Relaxed point defects in Ag2Al2Te3Se (C2)

Each is one defect in a periodic cell, named by the atoms that it adds and removes. Nearby atoms may have rearranged, and its site needn't be the most stable one. Unless it was free, the lattice is the bulk crystal's, which may come from another functional.

Se in place of one Ag atom (Ag11Al12Se7Te18, charge +1), loosely relaxed in r2SCAN+rVV10:
48
Lattice="-3.7167 9.434 -5.56 3.7167 9.434 5.56 5.7409 0 -11.0315" pbc="T T T"
Te 3.122 7.786 -12.644
Te 3.234 14.075 -12.556
Se 0.469 9.884 -11.461
Te 5.712 10.686 -11.054
Ag 3.761 6.32 -10.43
Ag 3.795 12.536 -10.338
Te 1.732 4.636 -9.563
Te 1.636 10.984 -9.423
Al 6.337 3.039 -8.955
Al 6.226 9.293 -8.898
Al 6.308 15.521 -8.945
Se 4.361 1.76 -8.341
Se 4.314 7.926 -8.346
Se 4.334 14.229 -8.331
Al 2.478 15.601 -7.697
Al 2.397 3.001 -7.626
Al 2.43 9.142 -7.567
Te 0.316 7.769 -6.973
Te 6.932 10.918 -6.967
Te 0.408 14.137 -6.978
Ag 4.879 6.339 -6.296
Ag -1.785 9.455 -6.288
Ag 4.862 12.632 -6.284
Te 2.931 10.735 -5.563
Te 2.922 4.486 -5.528
Te 2.74 17.005 -5.403
Ag 0.961 12.545 -4.785
Ag 0.911 6.25 -4.726
Ag 7.581 9.44 -4.732
Te -1.122 10.909 -4.052
Te 5.458 7.803 -4.024
Al 3.378 9.275 -3.412
Al 3.274 3.133 -3.334
Al 3.423 15.518 -3.297
Se 1.46 7.971 -2.783
Se 1.449 14.257 -2.791
Se 1.452 1.715 -2.725
Al -0.492 2.998 -2.127
Al -0.517 9.199 -2.146
Al -0.458 15.578 -2.133
Te 4.051 10.928 -1.505
Ag 1.961 6.32 -0.774
Ag 1.895 12.516 -0.819
Te 0.017 4.482 -0.025
Te 0.034 17.003 -0.014
Ag 4.478 9.552 0.839
Te 2.552 13.971 1.44
Te 2.504 7.765 1.517

Se in place of one Al atom (Ag12Al11Se7Te18, charge +1), relaxed in r2SCAN+rVV10:
48
Lattice="-3.7167 9.434 -5.56 3.7167 9.434 5.56 5.7409 0 -11.0315" pbc="T T T"
Te 3.194 7.82 -12.55
Te 3.285 14.147 -12.453
Ag 1.049 9.397 -11.757
Te 5.726 10.762 -11.018
Te 5.741 17.06 -11.029
Ag 3.732 6.346 -10.277
Ag 3.78 12.599 -10.229
Te 1.691 10.923 -9.56
Se 6.215 2.962 -8.925
Al 6.223 9.299 -8.899
Al 6.24 15.594 -8.902
Se 4.3 7.997 -8.273
Se 4.318 14.293 -8.27
Se 4.075 1.497 -8.217
Al 2.286 2.963 -7.619
Al 2.379 9.298 -7.636
Al 2.384 15.579 -7.641
Te 0.346 7.779 -7.028
Te 6.921 10.93 -6.972
Te 0.356 14.048 -7.047
Ag 4.808 6.285 -6.311
Ag -1.733 9.438 -6.297
Ag 4.829 12.604 -6.29
Te 2.873 4.437 -5.535
Te 2.907 10.737 -5.51
Te 2.814 17.019 -5.5
Ag 0.933 6.278 -4.791
Ag 1.086 12.68 -4.779
Ag 7.426 9.381 -4.748
Te -0.973 10.953 -4.124
Te -1.168 4.653 -4.022
Te 5.354 7.728 -4.021
Te 5.407 14.048 -4.006
Al 3.358 2.99 -3.409
Al 3.349 9.277 -3.381
Al 3.387 15.579 -3.398
Se 1.408 7.98 -2.792
Se 1.444 1.69 -2.739
Se 1.477 14.283 -2.721
Al -0.49 2.974 -2.142
Al -0.476 9.3 -2.102
Al -0.416 15.636 -2.15
Te 3.968 10.902 -1.434
Ag 2.036 6.337 -0.82
Ag 1.919 12.61 -0.707
Te -0.004 4.587 -0.088
Ag 4.608 9.458 0.827
Te 2.511 7.783 1.494

Te in place of one Ag atom (Ag11Al12Se6Te19, charge +3), loosely relaxed in r2SCAN+rVV10:
48
Lattice="-3.7167 9.434 -5.56 3.7167 9.434 5.56 5.7409 0 -11.0315" pbc="T T T"
Te 3.277 7.627 -12.544
Te 3.222 14.124 -12.525
Te 1.012 9.251 -11.925
Te 5.736 10.788 -11.001
Ag 3.737 12.577 -10.319
Ag 3.816 6.258 -10.154
Te 1.661 10.93 -9.504
Al 6.325 3.154 -8.954
Al 6.105 15.495 -9.047
Al 6.29 9.297 -8.92
Se 4.333 1.889 -8.45
Se 4.355 7.994 -8.285
Se 4.25 14.213 -8.279
Al 2.323 15.525 -7.741
Al 2.364 3.062 -7.638
Al 2.435 9.205 -7.553
Te 0.328 7.798 -6.993
Te 6.926 10.913 -6.972
Te 0.365 13.949 -7.039
Ag 4.867 6.364 -6.258
Ag -1.76 9.472 -6.332
Ag 4.832 12.545 -6.294
Te 2.886 4.534 -5.542
Te 2.856 10.78 -5.514
Te 2.725 16.857 -5.409
Ag 0.918 6.331 -4.738
Ag 7.506 9.459 -4.705
Ag 0.906 12.586 -4.686
Te -1.215 10.937 -4.073
Te 5.404 14.049 -4.052
Te -1.189 4.694 -4.02
Te 5.401 7.832 -3.986
Al 3.21 3.037 -3.457
Al 3.345 9.34 -3.373
Al 3.418 15.465 -3.214
Se 1.383 1.695 -2.755
Se 1.414 8.026 -2.756
Se 1.428 14.252 -2.709
Al -0.529 3.014 -2.113
Al -0.438 9.415 -2.124
Al -0.477 15.612 -2.121
Te 4.095 10.941 -1.433
Ag 2.046 6.3 -0.846
Ag 1.988 12.593 -0.711
Te 0.049 4.557 -0.061
Te -0.005 17.094 -0.013
Ag 4.619 9.452 0.821
Te 2.557 7.747 1.458

Te in place of one Ag atom (Ag11Al12Se6Te19, charge +1), loosely relaxed in r2SCAN+rVV10:
48
Lattice="-3.7167 9.434 -5.56 3.7167 9.434 5.56 5.7409 0 -11.0315" pbc="T T T"
Te 3.19 7.723 -12.646
Te 3.213 14.083 -12.558
Te 0.475 9.94 -11.522
Te 5.715 10.668 -11.056
Ag 3.767 6.285 -10.397
Ag 3.853 12.564 -10.366
Te 1.713 4.644 -9.539
Te 1.712 11.078 -9.312
Al 6.36 3.071 -8.986
Al 6.32 15.499 -8.952
Al 6.218 9.294 -8.888
Se 4.33 1.829 -8.484
Se 4.304 7.934 -8.342
Se 4.349 14.219 -8.323
Al 2.46 15.55 -7.703
Al 2.382 3.002 -7.611
Al 2.435 9.158 -7.54
Te 0.31 7.784 -6.983
Te 6.923 10.932 -6.972
Te 0.364 14.146 -6.966
Ag 4.855 6.351 -6.294
Ag -1.79 9.469 -6.281
Ag 4.859 12.64 -6.259
Te 2.924 4.48 -5.517
Te 2.947 10.726 -5.526
Te 2.684 16.917 -5.409
Ag 7.564 9.386 -4.791
Ag 0.969 12.545 -4.799
Ag 0.909 6.257 -4.747
Te 5.457 7.786 -4.008
Te -1.119 10.913 -4.047
Al 3.385 9.267 -3.391
Al 3.269 3.129 -3.314
Al 3.397 15.506 -3.281
Se 1.461 7.969 -2.797
Se 1.43 14.234 -2.775
Se 1.449 1.7 -2.732
Al -0.504 9.198 -2.152
Al -0.486 2.992 -2.134
Al -0.464 15.569 -2.124
Te 4.03 10.933 -1.496
Ag 1.961 6.376 -0.76
Ag 1.873 12.514 -0.812
Te 0.041 4.501 -0.056
Te 0.052 16.992 -0.012
Ag 4.487 9.535 0.823
Te 2.567 13.962 1.431
Te 2.501 7.774 1.546

Te in place of one Ag atom (Ag11Al12Se6Te19, charge +2, atomic moments summing to 0.6 μB), loosely relaxed in r2SCAN+rVV10:
48
Lattice="-3.7167 9.434 -5.56 3.7167 9.434 5.56 5.7409 0 -11.0315" pbc="T T T"
Te 3.325 7.551 -12.531
Te 0.95 9.022 -12.484
Te 3.238 14.127 -12.49
Te 5.696 10.799 -10.988
Ag 3.635 12.541 -10.262
Ag 3.802 6.267 -10.039
Te 1.596 10.831 -9.62
Al 6.341 3.202 -8.951
Al 6.189 15.443 -9.02
Al 6.278 9.325 -8.893
Se 4.306 2.001 -8.513
Se 4.262 14.224 -8.284
Se 4.333 8.061 -8.234
Al 2.316 15.504 -7.696
Al 2.364 3.103 -7.592
Al 2.383 9.333 -7.612
Te 0.308 14.014 -7.01
Te 0.369 7.805 -6.939
Te 6.957 10.898 -6.911
Ag 4.83 6.333 -6.295
Ag -1.732 9.475 -6.334
Ag 4.863 12.576 -6.295
Te 2.88 4.528 -5.473
Te 2.868 10.813 -5.508
Te 2.773 16.912 -5.45
Ag 0.873 6.286 -4.688
Ag 0.902 12.605 -4.704
Ag 7.516 9.39 -4.623
Te -1.221 10.95 -4.055
Te 5.361 7.775 -4
Te 5.369 14.068 -4.016
Al 3.337 2.985 -3.403
Al 3.351 9.35 -3.397
Al 3.415 15.545 -3.212
Se 1.403 8.059 -2.772
Se 1.422 1.715 -2.73
Se 1.436 14.295 -2.72
Al -0.493 3.008 -2.084
Al -0.463 9.411 -2.105
Al -0.472 15.628 -2.095
Te 4.141 10.899 -1.435
Ag 2.016 6.39 -0.833
Ag 1.981 12.502 -0.811
Te 0.044 4.606 -0.058
Te 0.045 17.08 0.024
Ag 4.645 9.453 0.867
Te 2.554 7.781 1.499
Te 2.528 13.988 1.474

Te in place of one Al atom (Ag12Al11Se6Te19, charge +1), relaxed in r2SCAN+rVV10:
48
Lattice="-3.7167 9.434 -5.56 3.7167 9.434 5.56 5.7409 0 -11.0315" pbc="T T T"
Te 3.19 7.835 -12.561
Te 3.315 14.218 -12.374
Ag 1.053 9.383 -11.717
Te 5.695 10.735 -11.02
Ag 3.701 6.348 -10.284
Ag 3.79 12.597 -10.195
Te 1.699 10.925 -9.549
Te 6.176 2.914 -8.905
Al 6.224 9.295 -8.901
Al 6.241 15.612 -8.906
Se 4.305 7.985 -8.285
Se 4.331 14.311 -8.256
Se 3.913 1.401 -8.17
Al 2.202 2.939 -7.587
Al 2.395 9.291 -7.634
Al 2.388 15.581 -7.636
Te 0.363 7.776 -7.033
Te 6.93 10.943 -6.991
Te 0.376 14.033 -7.045
Ag 4.773 6.303 -6.304
Ag -1.7 9.461 -6.323
Ag 4.849 12.619 -6.287
Te 2.875 4.423 -5.538
Te 2.958 10.719 -5.515
Te 2.805 17.016 -5.492
Ag 0.944 6.268 -4.804
Ag 7.412 9.371 -4.79
Ag 1.17 12.699 -4.788
Te -0.841 10.907 -4.141
Te 5.348 7.722 -4.01
Te 5.402 14.036 -3.986
Al 3.362 2.987 -3.409
Al 3.349 9.269 -3.372
Al 3.391 15.583 -3.395
Se 1.441 1.697 -2.75
Se 1.431 7.941 -2.794
Se 1.47 14.305 -2.725
Al -0.497 2.993 -2.195
Al -0.445 9.263 -2.108
Al -0.396 15.678 -2.128
Te 3.874 10.906 -1.413
Ag 2.092 6.342 -0.811
Ag 1.829 12.624 -0.719
Te -0.015 4.646 -0.18
Te 0.034 17.105 0.014
Ag 4.612 9.464 0.815
Te 2.518 7.787 1.501
Te 2.53 14.1 1.49

Te in place of one Al atom (Ag12Al11Se6Te19, charge +2, atomic moments summing to 0.7 μB), relaxed in r2SCAN+rVV10:
48
Lattice="-3.7167 9.434 -5.56 3.7167 9.434 5.56 5.7409 0 -11.0315" pbc="T T T"
Te 3.212 7.842 -12.556
Te 3.313 14.213 -12.366
Ag 1.072 9.415 -11.784
Te 5.726 10.75 -11.013
Ag 3.725 6.355 -10.288
Ag 3.794 12.585 -10.194
Te 1.684 10.928 -9.575
Te 6.241 2.913 -8.892
Al 6.201 9.277 -8.897
Al 6.239 15.592 -8.883
Se 4.28 7.977 -8.271
Se 4.317 14.299 -8.253
Se 3.947 1.48 -8.211
Al 2.35 9.278 -7.668
Al 2.204 3.012 -7.605
Al 2.387 15.594 -7.637
Te 0.369 14.046 -7.06
Te 0.336 7.763 -7.031
Te 6.876 10.921 -6.975
Ag 4.785 6.301 -6.287
Ag -1.724 9.448 -6.308
Ag 4.778 12.582 -6.28
Te 2.87 4.445 -5.531
Te 2.873 10.716 -5.522
Te 2.825 17.049 -5.513
Ag 0.939 6.283 -4.798
Ag 7.439 9.383 -4.771
Ag 1.161 12.75 -4.789
Te -0.786 10.896 -4.157
Te -1.166 4.667 -4.03
Te 5.368 7.749 -4.018
Te 5.396 14.058 -4.032
Al 3.347 2.983 -3.413
Al 3.35 9.27 -3.371
Al 3.389 15.599 -3.42
Se 1.451 7.927 -2.779
Se 1.435 1.673 -2.743
Se 1.488 14.303 -2.71
Al -0.524 2.931 -2.193
Al -0.411 9.259 -2.09
Al -0.383 15.679 -2.143
Te 3.934 10.903 -1.423
Ag 2.053 6.311 -0.78
Ag 1.891 12.619 -0.705
Te -0.043 4.585 -0.153
Te 0.019 17.077 0.029
Ag 4.606 9.449 0.821
Te 2.508 7.784 1.5

Ag in place of one Se atom (Ag13Al12Se5Te18, charge +1), relaxed in r2SCAN+rVV10:
48
Lattice="-3.7167 9.434 -5.56 3.7167 9.434 5.56 5.7409 0 -11.0315" pbc="T T T"
Te 3.216 7.812 -12.619
Ag 1.177 9.191 -11.529
Te 5.715 4.482 -11.003
Te 5.734 10.783 -11.028
Ag 3.781 6.382 -10.31
Ag 3.79 12.645 -10.307
Te 1.695 10.986 -9.565
Te 1.74 4.661 -9.547
Al 6.137 2.988 -8.886
Al 6.228 9.322 -8.902
Al 6.231 15.556 -8.938
Ag 4.295 1.304 -8.296
Se 4.308 8.022 -8.273
Se 4.307 14.279 -8.272
Al 2.472 2.992 -7.655
Al 2.386 9.321 -7.645
Al 2.384 15.556 -7.604
Te 6.874 4.659 -6.996
Te 0.367 7.784 -7.023
Te 6.918 10.989 -6.982
Ag -1.676 9.488 -6.33
Ag 4.838 6.386 -6.232
Ag 4.824 12.647 -6.234
Te 2.903 4.484 -5.54
Te 2.88 10.783 -5.52
Te 2.773 17.009 -5.458
Ag 7.434 9.164 -5.048
Ag 0.908 12.589 -4.783
Ag 0.942 6.327 -4.749
Te -1.225 10.965 -4.057
Te -1.146 4.65 -4.042
Te 5.398 7.814 -3.921
Al 3.336 3.031 -3.406
Al 3.342 9.358 -3.375
Al 3.368 15.548 -3.349
Se 1.437 1.708 -2.759
Se 1.436 8.026 -2.757
Se 1.438 14.231 -2.76
Al -0.494 15.544 -2.169
Al -0.46 3.031 -2.106
Al -0.472 9.355 -2.14
Te 4.019 4.651 -1.468
Te 4.094 10.966 -1.456
Ag 1.931 6.329 -0.764
Ag 1.961 12.593 -0.73
Te 0.113 17.001 -0.06
Ag 4.552 9.484 0.813
Te 2.507 7.785 1.51

Ag in place of one Se atom (Ag13Al12Se5Te18, charge +3), relaxed in r2SCAN+rVV10:
48
Lattice="-3.7167 9.434 -5.56 3.7167 9.434 5.56 5.7409 0 -11.0315" pbc="T T T"
Te 3.27 7.774 -12.628
Ag 1.249 8.953 -11.339
Te 5.765 10.768 -10.989
Ag 3.824 6.441 -10.288
Ag 3.825 12.616 -10.265
Ag 3.774 2.752 -9.806
Te 1.722 10.949 -9.606
Te 1.656 4.827 -9.532
Al 6.35 3.083 -8.966
Al 6.2 9.253 -8.891
Al 6.231 15.529 -8.925
Se 4.289 8.003 -8.205
Se 4.333 14.229 -8.221
Al 2.243 3.119 -7.617
Al 2.36 9.33 -7.646
Al 2.385 15.523 -7.637
Te 0.338 7.777 -7.006
Te 6.99 10.991 -7.007
Te 6.826 4.62 -6.939
Ag -1.781 9.393 -6.327
Ag 4.845 6.405 -6.164
Ag 4.919 12.628 -6.14
Te 2.938 4.469 -5.532
Te 2.878 10.816 -5.539
Te 2.692 16.999 -5.487
Ag 7.497 9.341 -4.912
Ag 0.987 6.31 -4.784
Ag 0.87 12.567 -4.811
Te -1.114 4.659 -4.102
Te -1.208 10.885 -4.073
Te 5.46 7.854 -3.919
Al 3.357 2.961 -3.421
Al 3.355 9.347 -3.422
Al 3.164 15.622 -3.324
Se 1.467 1.641 -2.761
Se 1.447 8.041 -2.814
Se 1.36 14.168 -2.744
Al -0.389 3.029 -2.206
Al -0.442 9.333 -2.103
Al -0.549 15.503 -2.131
Te 4.006 4.614 -1.495
Te 4.05 10.933 -1.459
Ag 2.049 6.427 -0.836
Ag 1.959 12.573 -0.725
Te 0.027 4.527 -0.041
Te 0.012 16.971 -0.035
Ag 4.507 9.471 0.82
Te 2.483 7.736 1.532

Ag in place of one Se atom (Ag13Al12Se5Te18, charge -1), relaxed in r2SCAN+rVV10:
48
Lattice="-3.7167 9.434 -5.56 3.7167 9.434 5.56 5.7409 0 -11.0315" pbc="T T T"
Te 2.948 8.011 -12.629
Ag -0.128 10.111 -11.345
Te 5.615 16.852 -11.115
Te 5.547 10.671 -11.041
Ag 3.619 6.356 -10.456
Ag 3.706 12.739 -10.426
Te 1.709 10.982 -9.461
Al 6.176 2.636 -9.33
Te 1.842 4.469 -9.282
Al 6.185 9.244 -8.936
Al 6.186 15.605 -8.868
Se 4.305 7.883 -8.272
Se 4.311 14.2 -8.272
Ag 4.338 1.303 -8.233
Al 2.435 15.608 -7.681
Al 2.422 9.246 -7.613
Te 6.772 4.464 -7.268
Al 2.446 2.656 -7.231
Te 6.911 10.98 -7.093
Te 0.313 7.788 -7.045
Te 0.377 14.16 -6.973
Ag -1.868 9.357 -6.294
Ag 5.008 6.355 -6.09
Ag 4.918 12.729 -6.121
Te 3.074 10.668 -5.508
Te 2.91 4.552 -5.399
Te 3.004 16.857 -5.435
Ag 8.671 10.079 -5.155
Ag 1.222 12.596 -4.874
Ag 0.924 6.354 -4.769
Te -0.898 10.937 -4.206
Te 5.672 8.012 -3.92
Al 3.374 3.076 -3.3
Al 3.425 9.265 -3.302
Al 3.453 15.409 -3.293
Se 1.441 1.72 -2.763
Se 1.44 7.985 -2.756
Se 1.436 14.195 -2.762
Al -0.494 3.071 -2.229
Al -0.546 9.265 -2.216
Al -0.583 15.402 -2.222
Te 3.784 10.94 -1.316
Ag 1.945 6.337 -0.752
Ag 1.663 12.592 -0.655
Te -0.042 4.535 -0.122
Ag 4.71 9.343 0.782
Te 2.5 14.157 1.45
Te 2.545 7.775 1.526

Ag in place of one Se atom (Ag13Al12Se5Te18, charge -3), loosely relaxed in r2SCAN+rVV10:
48
Lattice="-3.7167 9.434 -5.56 3.7167 9.434 5.56 5.7409 0 -11.0315" pbc="T T T"
Te 3.215 7.761 -12.471
Te 3.252 14.193 -12.491
Ag 1.251 9.741 -12.222
Te 5.688 10.756 -11.068
Te 5.639 17.283 -10.946
Ag 3.664 5.922 -10.404
Ag 3.729 12.691 -10.23
Ag 3.957 3.11 -9.68
Te 1.731 10.87 -9.52
Al 6.166 9.321 -8.923
Al 6.231 15.688 -8.937
Se 4.269 7.959 -8.317
Se 4.353 14.344 -8.209
Al 5.804 2.457 -7.983
Al 3.158 1.723 -7.685
Al 2.421 9.316 -7.569
Al 2.391 15.651 -7.625
Te 0.31 7.853 -7.003
Te 7.003 10.927 -7.005
Te 0.386 14.067 -7.022
Ag 4.639 6.156 -6.286
Ag -1.716 9.587 -6.23
Ag 5.063 12.725 -6.098
Te 2.941 4.025 -5.787
Te 2.877 17.222 -5.574
Te 2.951 10.811 -5.487
Ag 1.124 6.026 -5.065
Ag 0.865 12.543 -4.689
Ag 7.292 9.686 -4.231
Te 5.271 7.698 -4.069
Te -1.338 11.034 -3.906
Te 5.207 14.095 -3.735
Al 3.417 3.015 -3.457
Al 3.295 15.745 -3.488
Al 3.296 9.284 -3.353
Se 1.339 7.94 -2.961
Se 1.459 1.731 -2.796
Se 1.388 14.436 -2.759
Al -0.44 3.117 -2.186
Al -0.513 9.287 -2.189
Al -0.516 15.728 -2.027
Te 4.047 10.963 -1.562
Ag 2.034 6.446 -0.906
Ag 1.9 12.59 -0.847
Te 0.214 4.489 -0.116
Ag 4.508 9.53 0.723
Te 2.513 14.132 1.398
Te 2.484 7.817 1.498

Ag in place of one Se atom (Ag13Al12Se5Te18, charge -2, atomic moments summing to 0.5 μB), loosely relaxed in r2SCAN+rVV10:
48
Lattice="-3.7167 9.434 -5.56 3.7167 9.434 5.56 5.7409 0 -11.0315" pbc="T T T"
Te 3.181 7.778 -12.48
Te 3.178 14.07 -12.516
Ag 1.186 9.786 -12.218
Te 5.566 17.198 -10.977
Ag 3.638 5.933 -10.423
Ag 3.764 12.651 -10.225
Ag 3.964 3.141 -9.697
Te 1.736 10.871 -9.509
Al 6.167 9.324 -8.921
Al 6.218 15.668 -8.938
Se 4.265 7.967 -8.326
Se 4.351 14.311 -8.208
Al 5.835 2.339 -8.068
Al 3.112 1.916 -7.617
Al 2.421 9.317 -7.554
Al 2.411 15.641 -7.632
Te 0.301 7.861 -6.997
Te 7.01 10.927 -6.997
Te 0.378 14.088 -7.024
Ag 4.699 6.218 -6.283
Ag -1.808 9.506 -6.249
Ag 5.066 12.717 -6.098
Te 2.961 4.098 -5.753
Te 2.914 17.257 -5.611
Te 2.944 10.823 -5.471
Ag 1.076 6.055 -5.038
Ag 0.843 12.538 -4.701
Ag 7.304 9.783 -4.208
Te 5.352 7.761 -4.059
Te -1.363 10.982 -3.942
Te 5.199 14.082 -3.728
Al 3.322 15.78 -3.497
Al 3.428 3.014 -3.44
Al 3.323 9.293 -3.351
Se 1.363 7.949 -2.947
Se 1.467 1.735 -2.782
Se 1.394 14.435 -2.818
Al -0.439 3.115 -2.187
Al -0.51 9.272 -2.171
Al -0.563 15.625 -2.06
Te 4.112 10.929 -1.51
Ag 2.033 6.463 -0.886
Ag 1.963 12.627 -0.902
Te 0.208 4.488 -0.104
Te 0.009 10.77 -0.052
Ag 4.517 9.479 0.794
Te 2.506 14.123 1.396
Te 2.469 7.789 1.519

Ag in place of one Se atom (Ag13Al12Se5Te18, charge -4, atomic moments summing to 0.5 μB), loosely relaxed in r2SCAN+rVV10:
48
Lattice="-3.7167 9.434 -5.56 3.7167 9.434 5.56 5.7409 0 -11.0315" pbc="T T T"
Al 2.047 11.623 -13.674
Te 3.248 14.106 -12.644
Te 3.256 7.708 -12.487
Ag 1.164 9.634 -12.261
Te 5.589 10.751 -11.071
Te 5.67 17.263 -10.958
Ag 3.675 5.895 -10.393
Ag 3.638 12.759 -10.277
Ag 3.948 3.079 -9.711
Te 1.674 10.888 -9.552
Al 6.15 9.35 -8.93
Al 6.214 15.668 -8.946
Se 4.271 7.957 -8.317
Se 4.326 14.334 -8.214
Al 3.142 1.907 -7.562
Al 2.408 9.317 -7.614
Al 2.381 15.667 -7.643
Te 0.311 7.846 -7.015
Te 7.018 10.895 -6.974
Te 0.394 14.082 -7.008
Ag 4.793 6.165 -6.264
Ag -1.71 9.581 -6.275
Ag 5.118 12.744 -6.109
Te 2.87 4.22 -5.695
Te 2.847 17.209 -5.564
Te 2.999 10.787 -5.529
Ag 0.993 6.108 -4.924
Ag 0.975 12.553 -4.718
Te 5.361 7.772 -4.072
Te -1.221 11.023 -3.989
Ag 7.636 9.631 -3.835
Te 5.198 14.098 -3.731
Al 3.382 3.076 -3.456
Al 3.271 15.731 -3.482
Al 3.329 9.29 -3.372
Se 1.379 7.952 -2.911
Se 1.446 1.751 -2.819
Se 1.362 14.436 -2.768
Al -0.471 3.109 -2.191
Al -0.512 9.288 -2.219
Al -0.557 15.716 -2.02
Te 3.99 10.998 -1.58
Ag 1.806 12.55 -0.889
Ag 2.042 6.447 -0.846
Te 0.221 4.469 -0.127
Ag 4.503 9.564 0.689
Te 2.438 14.075 1.375
Te 2.488 7.857 1.513

Ag in place of one Te atom (Ag13Al12Se6Te17, charge -1), loosely relaxed in r2SCAN+rVV10:
48
Lattice="-3.7167 9.434 -5.56 3.7167 9.434 5.56 5.7409 0 -11.0315" pbc="T T T"
Te 3.474 7.491 -12.387
Te 3.363 14.03 -12.251
Ag 1.355 9.195 -11.889
Ag 3.851 12.521 -9.98
Te 1.701 10.851 -9.622
Te 1.741 4.653 -9.533
Ag 4.368 5.546 -8.981
Al 6.276 15.67 -8.951
Al 6.363 9.366 -8.884
Al 5.94 3.372 -8.78
Se 4.364 8.143 -8.208
Se 4.343 14.394 -8.19
Se 4.303 1.677 -8.092
Al 2.335 2.959 -7.594
Al 2.396 9.365 -7.589
Al 2.353 15.626 -7.635
Te 0.334 7.85 -7.017
Te 7.195 11.087 -7.045
Ag 4.929 6.301 -6.284
Ag -1.728 9.627 -6.345
Ag 4.999 12.572 -6.307
Te 2.868 4.506 -5.517
Te 2.869 10.918 -5.518
Te 2.869 17.098 -5.518
Ag 0.806 6.304 -4.751
Ag 7.462 9.627 -4.689
Ag 0.738 12.57 -4.727
Te 5.401 7.848 -4.019
Te -1.458 11.087 -3.99
Al 3.4 2.957 -3.442
Al 3.34 9.364 -3.447
Al 3.384 15.627 -3.401
Se 1.434 1.673 -2.945
Se 1.373 8.141 -2.825
Se 1.393 14.395 -2.846
Al -0.203 3.369 -2.258
Al -0.626 9.365 -2.152
Ag 1.371 5.538 -2.062
Al -0.54 15.67 -2.086
Te 3.997 4.65 -1.502
Te 4.035 10.851 -1.414
Ag 1.885 12.521 -1.056
Ag 0.001 4.536 -0.003
Te -0.002 10.764 -0.002
Te -0.003 17.201 -0.003
Ag 4.382 9.192 0.851
Te 2.374 14.031 1.216
Te 2.262 7.491 1.353

Ag in place of one Te atom (Ag13Al12Se6Te17, charge -3), loosely relaxed in r2SCAN+rVV10:
48
Lattice="-3.7167 9.434 -5.56 3.7167 9.434 5.56 5.7409 0 -11.0315" pbc="T T T"
Te 3.218 7.79 -12.668
Ag 3.722 13.911 -12.622
Ag 1.225 9.683 -12.033
Ag 3.978 6.481 -10.35
Ag 3.685 12.721 -10.106
Te 1.9 4.755 -9.553
Te 1.729 10.818 -9.462
Al 6.195 15.576 -9.117
Al 6.285 9.193 -8.973
Al 6.124 3.234 -8.727
Se 4.107 1.632 -8.592
Se 4.493 7.846 -8.114
Se 4.346 14.378 -8.08
Al 2.313 2.948 -7.658
Al 2.59 9.188 -7.572
Al 2.386 15.671 -7.626
Te 6.947 10.925 -7.081
Te 0.443 7.809 -7.021
Te 0.409 14.046 -6.985
Ag 5.238 3.255 -6.307
Ag -1.573 9.582 -6.206
Ag 4.933 12.595 -6.141
Te 2.962 17.237 -5.592
Te 2.862 4.421 -5.488
Te 2.937 10.751 -5.493
Ag 7.264 9.188 -4.908
Ag 0.862 6.328 -4.735
Ag 1.012 12.633 -4.649
Te 5.223 7.52 -4.161
Te -1.187 11.093 -3.944
Al 3.542 15.706 -3.514
Al 3.388 2.974 -3.357
Al 3.451 9.276 -3.366
Se 1.467 8.002 -2.776
Se 1.748 14.386 -2.817
Se 1.466 1.683 -2.737
Al -0.464 3.046 -2.153
Al -0.473 9.325 -2.16
Al -0.334 15.516 -2.188
Te 3.822 11.106 -1.538
Ag 2.038 6.339 -0.724
Ag 0.299 13.591 -0.25
Te 0.071 4.471 -0.051
Te 0.105 17.227 -0.089
Te 0.027 10.661 0.004
Ag 4.662 9.649 0.643
Te 2.518 14.012 1.391
Te 2.716 7.869 1.471

Ag in place of one Te atom (Ag13Al12Se6Te17, charge -2, atomic moments summing to 0.5 μB), loosely relaxed in r2SCAN+rVV10:
48
Lattice="-3.7167 9.434 -5.56 3.7167 9.434 5.56 5.7409 0 -11.0315" pbc="T T T"
Ag 3.827 13.77 -12.712
Te 3.23 7.86 -12.532
Ag 1.165 9.696 -12.017
Ag 3.978 6.435 -10.276
Ag 3.815 12.521 -10.16
Te 1.869 4.731 -9.589
Te 1.677 10.869 -9.484
Al 6.266 15.691 -8.965
Al 6.289 9.215 -8.895
Al 6.064 3.083 -8.759
Se 4.054 1.587 -8.592
Se 4.334 14.39 -8.262
Se 4.462 7.896 -8.105
Al 2.272 2.944 -7.671
Al 2.371 15.667 -7.686
Al 2.577 9.252 -7.579
Te 0.449 7.843 -7.051
Te 6.919 10.96 -7.028
Te 0.393 14.063 -6.985
Ag 5.276 3.266 -6.332
Ag -1.551 9.633 -6.272
Ag 4.874 12.685 -6.255
Te 2.94 17.215 -5.636
Te 2.891 4.44 -5.54
Te 2.928 10.802 -5.498
Ag 7.241 9.151 -4.925
Ag 0.886 6.334 -4.782
Ag 1.003 12.677 -4.637
Te 5.184 7.519 -4.206
Te -1.177 11.084 -3.956
Al 3.563 15.734 -3.541
Al 3.333 3.019 -3.363
Al 3.439 9.291 -3.386
Se 1.416 1.701 -2.781
Se 1.461 7.997 -2.786
Se 1.779 14.415 -2.812
Al -0.454 9.335 -2.158
Al -0.487 3.053 -2.117
Al -0.236 15.524 -2.002
Te 3.816 11.075 -1.513
Ag 2.037 6.372 -0.719
Ag 0.421 13.507 -0.325
Te 0.086 4.468 -0.007
Te 0.129 10.655 0.016
Te 0.152 17.267 0.005
Ag 4.565 9.529 0.656
Te 2.509 14.069 1.448
Te 2.647 7.76 1.598
